Relaxed structures from a DFT study of AlHF adsorbed on Rh(111)

They can include metastable forms and reference structures, such as a clean host or a free molecule. Learned potentials proposed many of the starting structures, and made any amorphous part.

A slab (AlFHRh64), relaxed in rev-vdW-DF2 with the first 32 atoms held:
67
Lattice="10.7803 0 0 -5.3901 9.336 0 0 0 22.5" pbc="T T F"
Rh 0 1.556 6
Rh 2.695 1.556 6
Rh 5.39 1.556 6
Rh 8.085 1.556 6
Rh -1.347 3.89 6
Rh 1.347 3.89 6
Rh 4.043 3.89 6
Rh 6.738 3.89 6
Rh -2.695 6.224 6
Rh 0 6.224 6
Rh 2.695 6.224 6
Rh 5.39 6.224 6
Rh -4.043 8.558 6
Rh -1.348 8.558 6
Rh 1.348 8.558 6
Rh 4.043 8.558 6
Rh 1.347 0.778 8.2
Rh 4.043 0.778 8.2
Rh 6.738 0.778 8.2
Rh 9.433 0.778 8.2
Rh 0 3.112 8.2
Rh 2.695 3.112 8.2
Rh 5.39 3.112 8.2
Rh 8.085 3.112 8.2
Rh -1.347 5.446 8.2
Rh 1.347 5.446 8.2
Rh 4.043 5.446 8.2
Rh 6.738 5.446 8.2
Rh -2.695 7.78 8.2
Rh 0 7.78 8.2
Rh 2.695 7.78 8.2
Rh 5.39 7.78 8.2
Rh -0.001 0 10.359
Rh 2.686 0 10.358
Rh 5.383 0.006 10.366
Rh 8.081 0.005 10.366
Rh 1.342 2.331 10.387
Rh 4.037 2.342 10.356
Rh 6.732 2.337 10.371
Rh 9.427 2.342 10.357
Rh 0.001 4.664 10.378
Rh 2.684 4.664 10.38
Rh 5.383 4.67 10.368
Rh 8.081 4.671 10.368
Rh -4.048 7.011 10.37
Rh -1.353 7.006 10.367
Rh 1.342 7.005 10.364
Rh 4.038 7.008 10.366
Rh 5.38 1.562 12.535
Rh 8.079 1.56 12.534
Rh -1.37 3.896 12.531
Rh 4.048 3.896 12.53
Rh 6.729 3.895 12.533
Rh -2.704 6.233 12.532
Rh -0.012 6.24 12.528
Rh 2.692 6.239 12.528
Rh 5.384 6.23 12.531
Rh -4.051 8.564 12.54
Rh -1.358 8.565 12.533
Rh 1.339 8.564 12.528
Rh 4.033 8.566 12.534
Rh -0.038 1.549 12.558
Rh 2.718 1.546 12.558
Rh 1.338 3.922 12.577
Al 1.344 1.95 14.631
F 1.334 3.638 14.988
H 1.343 1.033 15.93

A slab (AlFHRh64), relaxed in rev-vdW-DF2 with the first 32 atoms held:
67
Lattice="10.7803 0 0 -5.3901 9.336 0 0 0 22.5" pbc="T T F"
Rh 0 1.556 6
Rh 2.695 1.556 6
Rh 5.39 1.556 6
Rh 8.085 1.556 6
Rh -1.347 3.89 6
Rh 1.347 3.89 6
Rh 4.043 3.89 6
Rh 6.738 3.89 6
Rh -2.695 6.224 6
Rh 0 6.224 6
Rh 2.695 6.224 6
Rh 5.39 6.224 6
Rh -4.043 8.558 6
Rh -1.348 8.558 6
Rh 1.348 8.558 6
Rh 4.043 8.558 6
Rh 1.347 0.778 8.2
Rh 4.043 0.778 8.2
Rh 6.738 0.778 8.2
Rh 9.433 0.778 8.2
Rh 0 3.112 8.2
Rh 2.695 3.112 8.2
Rh 5.39 3.112 8.2
Rh 8.085 3.112 8.2
Rh -1.347 5.446 8.2
Rh 1.347 5.446 8.2
Rh 4.043 5.446 8.2
Rh 6.738 5.446 8.2
Rh -2.695 7.78 8.2
Rh 0 7.78 8.2
Rh 2.695 7.78 8.2
Rh 5.39 7.78 8.2
Rh -0.003 0.006 10.351
Rh 2.693 0.001 10.371
Rh 5.387 0.002 10.368
Rh 1.341 2.338 10.37
Rh 4.041 2.335 10.371
Rh 6.735 2.33 10.368
Rh 9.421 2.33 10.369
Rh -0.002 4.68 10.369
Rh 2.688 4.668 10.351
Rh 5.381 4.676 10.368
Rh 8.078 4.672 10.363
Rh -1.345 7.007 10.368
Rh 1.349 7.013 10.385
Rh 4.029 7.01 10.374
Rh 6.726 7.006 10.368
Rh 2.686 9.329 10.385
Rh -0.008 1.562 12.53
Rh 2.679 1.565 12.533
Rh 5.368 1.582 12.534
Rh 8.08 1.581 12.54
Rh -1.358 3.896 12.528
Rh 1.338 3.894 12.53
Rh 4.03 3.898 12.529
Rh 6.729 3.898 12.529
Rh -2.706 6.227 12.529
Rh -0.024 6.216 12.54
Rh 5.385 6.227 12.547
Rh -4.056 8.565 12.529
Rh -1.381 8.564 12.534
Rh 2.691 6.191 12.565
Rh 4.069 8.577 12.565
Rh 1.29 8.591 12.664
H 0.891 8.823 14.202
Al 2.698 7.779 14.467
F 2.773 7.735 16.12

A slab (AlFHRh64), relaxed in rev-vdW-DF2 with the first 32 atoms held:
67
Lattice="10.7803 0 0 -5.3901 9.336 0 0 0 22.5" pbc="T T F"
Rh 0 1.556 6
Rh 2.695 1.556 6
Rh 5.39 1.556 6
Rh 8.085 1.556 6
Rh -1.347 3.89 6
Rh 1.347 3.89 6
Rh 4.043 3.89 6
Rh 6.738 3.89 6
Rh -2.695 6.224 6
Rh 0 6.224 6
Rh 2.695 6.224 6
Rh 5.39 6.224 6
Rh -4.043 8.558 6
Rh -1.348 8.558 6
Rh 1.348 8.558 6
Rh 4.043 8.558 6
Rh 1.347 0.778 8.2
Rh 4.043 0.778 8.2
Rh 6.738 0.778 8.2
Rh 9.433 0.778 8.2
Rh 0 3.112 8.2
Rh 2.695 3.112 8.2
Rh 5.39 3.112 8.2
Rh 8.085 3.112 8.2
Rh -1.347 5.446 8.2
Rh 1.347 5.446 8.2
Rh 4.043 5.446 8.2
Rh 6.738 5.446 8.2
Rh -2.695 7.78 8.2
Rh 0 7.78 8.2
Rh 2.695 7.78 8.2
Rh 5.39 7.78 8.2
Rh 0.002 0.006 10.36
Rh 2.691 0.003 10.391
Rh 5.375 0.003 10.376
Rh 8.076 0.001 10.371
Rh -1.346 2.333 10.372
Rh 1.343 2.329 10.36
Rh 4.04 2.328 10.366
Rh 6.728 2.332 10.371
Rh -2.698 4.678 10.371
Rh -0.005 4.675 10.371
Rh 2.691 4.669 10.364
Rh 5.385 4.671 10.368
Rh -4.038 7.008 10.366
Rh -1.357 7.015 10.377
Rh 1.339 7.007 10.364
Rh 4.04 7.005 10.364
Rh -0.014 1.564 12.538
Rh 5.395 1.575 12.535
Rh 8.079 1.561 12.534
Rh -1.355 3.893 12.534
Rh 1.343 3.893 12.531
Rh 4.037 3.9 12.534
Rh 6.734 3.892 12.531
Rh -2.709 6.211 12.536
Rh 0.003 6.204 12.533
Rh 2.691 6.226 12.527
Rh 5.379 6.224 12.534
Rh 1.367 8.566 12.534
Rh 4.038 8.561 12.531
Rh 2.686 1.617 12.565
Rh -4.099 8.536 12.565
Rh -1.297 8.529 12.654
H -0.912 8.32 14.2
Al 2.672 0.015 14.442
F 2.595 0.061 16.095

A slab (AlFHRh64), relaxed in rev-vdW-DF2 with the first 32 atoms held:
67
Lattice="10.7803 0 0 -5.3901 9.336 0 0 0 22.5" pbc="T T F"
Rh 0 1.556 6
Rh 2.695 1.556 6
Rh 5.39 1.556 6
Rh 8.085 1.556 6
Rh -1.347 3.89 6
Rh 1.347 3.89 6
Rh 4.043 3.89 6
Rh 6.738 3.89 6
Rh -2.695 6.224 6
Rh 0 6.224 6
Rh 2.695 6.224 6
Rh 5.39 6.224 6
Rh -4.043 8.558 6
Rh -1.348 8.558 6
Rh 1.348 8.558 6
Rh 4.043 8.558 6
Rh 1.347 0.778 8.2
Rh 4.043 0.778 8.2
Rh 6.738 0.778 8.2
Rh 9.433 0.778 8.2
Rh 0 3.112 8.2
Rh 2.695 3.112 8.2
Rh 5.39 3.112 8.2
Rh 8.085 3.112 8.2
Rh -1.347 5.446 8.2
Rh 1.347 5.446 8.2
Rh 4.043 5.446 8.2
Rh 6.738 5.446 8.2
Rh -2.695 7.78 8.2
Rh 0 7.78 8.2
Rh 2.695 7.78 8.2
Rh 5.39 7.78 8.2
Rh 2.684 0.007 10.36
Rh 5.389 0 10.37
Rh 8.09 0.002 10.377
Rh 10.773 0.002 10.391
Rh 1.342 2.329 10.362
Rh 4.031 2.333 10.371
Rh 6.737 2.332 10.371
Rh 9.425 2.328 10.363
Rh -0.007 4.669 10.365
Rh 2.688 4.676 10.37
Rh 5.382 4.678 10.372
Rh 8.079 4.671 10.369
Rh -1.356 7.006 10.364
Rh 1.345 7.006 10.364
Rh 4.043 7.015 10.38
Rh 6.723 7.008 10.362
Rh 2.689 1.563 12.538
Rh 5.373 1.562 12.533
Rh 8.057 1.58 12.537
Rh -1.358 3.898 12.533
Rh 1.335 3.893 12.532
Rh 4.034 3.891 12.532
Rh 6.727 3.897 12.533
Rh -2.704 6.223 12.534
Rh -0.012 6.226 12.526
Rh 2.674 6.208 12.532
Rh 5.388 6.21 12.537
Rh -1.359 8.564 12.531
Rh 1.312 8.563 12.534
Rh -0.013 1.614 12.563
Rh -4.001 8.532 12.563
Rh 3.978 8.534 12.652
H 3.58 8.353 14.198
Al 0.018 0.009 14.441
F 0.097 0.058 16.094
